Relaxed point defects in SiS2 (I-42d)

Each is one defect in a periodic cell, named by the atoms that it adds and removes. Nearby atoms may have rearranged, and its site needn't be the most stable one. Unless it was free, the lattice is the bulk crystal's, which may come from another functional.

B in place of one Si atom (BS64Si31, charge -1), loosely relaxed in r2SCAN:
96
Lattice="-10.7764 -10.7764 0 10.7764 -10.7764 0 0 0 18.3909" pbc="T T T"
S 0.436 -13.254 0.006
S 2.476 -10.325 -0.001
S -0.447 -8.284 0.007
S -0.344 -19.177 0.068
S -8.431 -10.262 0.068
B 0.897 -20.228 1.106
Si -0.964 -12.143 1.162
Si 0.941 -9.402 1.168
Si -0.911 -1.288 1.175
S -0.104 -16.211 2.034
S 0.005 -5.359 2.098
S 1.997 -18.992 2.151
S -2.196 -13.451 2.293
S 2.161 -8.071 2.298
S -2.145 -2.627 2.342
S 0.071 -21.441 2.377
S -0.012 -10.772 2.495
Si 0.859 -17.665 3.295
Si -0.982 -14.841 3.382
Si 0.943 -6.729 3.425
Si -0.942 -3.971 3.428
S -0.567 -18.693 4.517
S 2.406 -16.722 4.488
S 0.436 -13.749 4.536
S -2.517 -15.71 4.598
S -0.443 -7.854 4.584
S 2.482 -5.827 4.608
S -2.471 -4.921 4.605
S 0.469 -2.884 4.596
Si -1.407 -17.154 5.702
Si 1.355 -15.319 5.664
Si -1.366 -6.318 5.751
Si 1.367 -4.423 5.756
S -5.391 -5.43 6.667
S 5.371 -5.383 6.706
S 2.689 -14.082 6.804
S -2.733 -18.345 6.891
S -2.682 -7.554 6.893
S 2.689 -3.211 6.913
S -0.012 -16.226 7.028
S 0.005 -5.383 7.092
Si -4.03 -17.112 8.029
Si 4.005 -15.256 7.985
Si -4.026 -6.347 8.019
Si 4.01 -4.436 8.042
S 2.898 -16.642 9.161
S -2.915 -15.717 9.191
S -5.842 -13.682 9.216
S 4.909 -13.701 9.155
S -4.939 -7.88 9.201
S 5.823 -7.864 9.211
S 2.897 -5.829 9.206
S -2.928 -4.937 9.174
Si 6.306 -14.79 10.336
Si -6.346 -6.769 10.347
Si -4.445 -14.797 10.368
Si 4.436 -6.75 10.372
S -5.4 -10.776 11.306
S 5.382 -10.773 11.301
S -3.232 -13.469 11.51
S 7.533 -13.465 11.469
S -7.567 -8.087 11.488
S 3.222 -8.076 11.512
S 5.365 -16.159 11.672
S 5.384 -5.384 11.707
Si -4.459 -12.141 12.649
Si 6.337 -12.136 12.638
Si -6.351 -9.409 12.643
Si 4.452 -9.402 12.646
S 4.941 -13.253 13.791
S -5.847 -13.235 13.814
S -2.918 -11.211 13.805
S 7.876 -11.232 13.803
S -7.88 -10.309 13.819
S 2.916 -10.328 13.81
S -4.944 -8.285 13.776
S 5.847 -8.298 13.795
Si -6.776 -11.7 15.002
Si 4.035 -11.716 14.974
Si -4.033 -9.814 14.965
Si 6.79 -9.821 14.986
S 0.002 -10.766 15.894
S -0.03 -0.041 15.882
S 2.695 -12.937 16.099
S -2.684 -8.594 16.08
S 8.101 -8.607 16.105
S -8.067 -12.9 16.151
S 5.4 -10.779 16.305
S -5.394 -10.73 16.311
Si 1.363 -11.721 17.234
Si -1.37 -9.817 17.226
Si -9.431 -11.668 17.288
Si 9.455 -9.823 17.273
S -2.488 -11.209 18.375
S 8.288 -11.242 18.361
S 0.406 -2.481 18.383

B in place of one Si atom (BS64Si31, charge +1), relaxed in r2SCAN:
96
Lattice="-10.7764 -10.7764 0 10.7764 -10.7764 0 0 0 18.3909" pbc="T T T"
S -0.376 -19.077 0.019
S 0.426 -13.232 -0.001
S 8.287 -11.154 0.005
S -8.791 -10.721 0.526
Si -1.015 -1.526 0.969
B 0.849 -19.906 1.064
Si 0.937 -9.385 1.148
Si -0.965 -12.111 1.153
S -0.099 -16.145 2.014
S -10.269 -10.947 1.995
S 1.997 -18.911 2.11
S -0.036 -5.326 2.088
S -2.202 -13.42 2.293
S 2.148 -8.029 2.266
S -2.134 -2.52 2.425
S -0.012 -10.745 2.488
Si 0.855 -17.536 3.309
Si -0.995 -14.784 3.398
Si 0.929 -6.721 3.414
Si -0.938 -3.995 3.475
S -0.525 -18.667 4.468
S 2.437 -16.671 4.457
S 0.439 -13.716 4.541
S -0.478 -7.829 4.549
S -2.517 -15.714 4.577
S 2.47 -5.808 4.58
S -2.492 -4.888 4.62
S 0.455 -2.882 4.615
Si -1.403 -17.138 5.697
Si 1.362 -15.279 5.671
Si -1.377 -6.314 5.762
Si 1.381 -4.433 5.78
S -5.389 -16.158 6.69
S -5.402 -5.43 6.674
S 2.693 -14.062 6.807
S -2.714 -18.34 6.866
S -2.693 -7.55 6.882
S 2.704 -3.211 6.903
S 0.012 -16.239 7.012
S 0.002 -5.383 7.096
Si -4.02 -17.109 8.022
Si 4.004 -15.248 7.997
Si -4.035 -6.347 8.027
Si 4.034 -4.436 8.037
S 2.89 -16.631 9.167
S -2.901 -15.716 9.18
S -5.821 -13.677 9.203
S 4.914 -13.697 9.161
S -4.947 -7.88 9.206
S 5.835 -7.865 9.195
S 2.909 -5.823 9.188
S -2.927 -4.942 9.174
Si 6.308 -14.794 10.335
Si -6.35 -6.759 10.346
Si -4.434 -14.8 10.358
Si 4.445 -6.749 10.354
S -5.415 -10.792 11.309
S 5.393 -10.763 11.293
S -3.23 -13.475 11.525
S 7.535 -13.465 11.471
S -7.571 -8.09 11.49
S 3.226 -8.072 11.498
S -5.385 -16.162 11.694
S 5.362 -16.157 11.678
Si -4.449 -12.142 12.648
Si 6.334 -12.137 12.621
Si -6.347 -9.402 12.625
Si 4.446 -9.398 12.629
S -5.845 -13.242 13.84
S 4.952 -13.246 13.797
S -2.925 -11.213 13.827
S 7.879 -11.213 13.798
S -7.886 -10.327 13.821
S 2.916 -10.312 13.812
S -4.962 -8.275 13.777
S 5.849 -8.28 13.785
Si 6.755 -9.823 14.943
Si -6.731 -11.674 14.972
Si 4.027 -11.71 14.96
Si -4.023 -9.789 14.955
S 0.054 -21.47 15.868
S 0.001 -10.753 15.876
S 2.7 -12.923 16.101
S -2.689 -8.571 16.073
S 8.106 -8.585 16.084
S -7.988 -12.912 16.239
S 5.405 -10.757 16.299
S -5.404 -10.71 16.321
Si -9.594 -11.919 17.129
Si 1.358 -11.702 17.223
Si -1.365 -9.801 17.209
Si 9.421 -9.775 17.221
S 0.207 -2.739 18.136
S -2.492 -11.184 18.365
S 2.476 -10.309 18.38
S -0.447 -8.265 18.377

B in place of one Si atom (BS64Si31, atomic moments summing to 0.6 μB), relaxed in r2SCAN:
96
Lattice="-10.7764 -10.7764 0 10.7764 -10.7764 0 0 0 18.3909" pbc="T T T"
S -0.356 -19.118 0.038
S 8.292 -11.176 0.008
S -8.55 -10.485 0.275
B 0.856 -20.086 1.069
Si -0.967 -12.147 1.137
Si 0.946 -9.418 1.139
Si -0.943 -1.396 1.076
S -0.102 -16.183 2.004
S 1.992 -18.948 2.099
S -0.017 -5.379 2.065
S -10.489 -10.791 2.224
S -2.203 -13.449 2.28
S 2.162 -8.081 2.263
S -2.138 -2.598 2.362
S -0.008 -10.782 2.468
Si 0.862 -17.602 3.277
Si -0.988 -14.823 3.374
Si 0.934 -6.763 3.393
Si -0.933 -4.011 3.421
S -0.53 -18.691 4.473
S 2.422 -16.694 4.451
S 0.435 -13.735 4.522
S -0.47 -7.874 4.54
S -2.514 -15.725 4.578
S 2.477 -5.859 4.564
S -2.474 -4.928 4.584
S 0.471 -2.913 4.574
Si 1.36 -15.3 5.649
Si -1.395 -17.159 5.683
Si -1.365 -6.34 5.73
Si 1.385 -4.461 5.733
S -5.39 -5.434 6.658
S 5.4 -5.418 6.676
S 2.694 -14.075 6.788
S -2.696 -18.358 6.876
S -2.681 -7.564 6.875
S 2.718 -3.247 6.865
S 0.01 -16.247 7.002
S 0.014 -5.405 7.067
Si -4.007 -17.131 8.016
Si 4.009 -15.255 7.974
Si -4.022 -6.354 8.008
Si 4.04 -4.464 8.008
S 4.917 -13.702 9.141
S 2.898 -16.637 9.15
S -2.895 -15.728 9.174
S -5.821 -13.697 9.173
S -4.939 -7.884 9.19
S 5.847 -7.884 9.194
S 2.912 -5.854 9.157
S -2.918 -4.946 9.158
Si -4.434 -14.805 10.341
Si 6.314 -14.796 10.317
Si -6.343 -6.764 10.332
Si 4.447 -6.766 10.337
S -5.413 -10.788 11.3
S 5.396 -10.774 11.285
S -3.232 -13.472 11.499
S 7.542 -13.47 11.455
S -7.566 -8.083 11.478
S 3.227 -8.086 11.481
S 5.372 -16.159 11.66
S 5.383 -5.39 11.67
Si -4.458 -12.148 12.636
Si 6.345 -12.141 12.617
Si -6.349 -9.403 12.624
Si 4.454 -9.404 12.621
S 4.959 -13.252 13.784
S -5.846 -13.244 13.822
S -2.925 -11.22 13.805
S 7.884 -11.22 13.787
S -7.884 -10.313 13.81
S 2.923 -10.322 13.797
S -4.951 -8.28 13.767
S 5.852 -8.292 13.777
Si -4.028 -9.804 14.948
Si -6.759 -11.689 14.975
Si 4.034 -11.718 14.954
Si 6.778 -9.821 14.953
S 0.014 -21.518 15.881
S -0.001 -10.776 15.864
S 2.698 -12.945 16.074
S -2.681 -8.591 16.062
S 8.1 -8.59 16.089
S -8.041 -12.915 16.168
S 5.406 -10.769 16.286
S -5.402 -10.724 16.302
Si -9.5 -11.78 17.219
Si 1.357 -11.734 17.205
Si -1.366 -9.824 17.199
Si 9.435 -9.783 17.247
S 0.302 -2.603 18.247
S -2.49 -11.212 18.35
S 0.424 -13.265 18.368
S 2.474 -10.344 18.361
S -0.44 -8.298 18.372
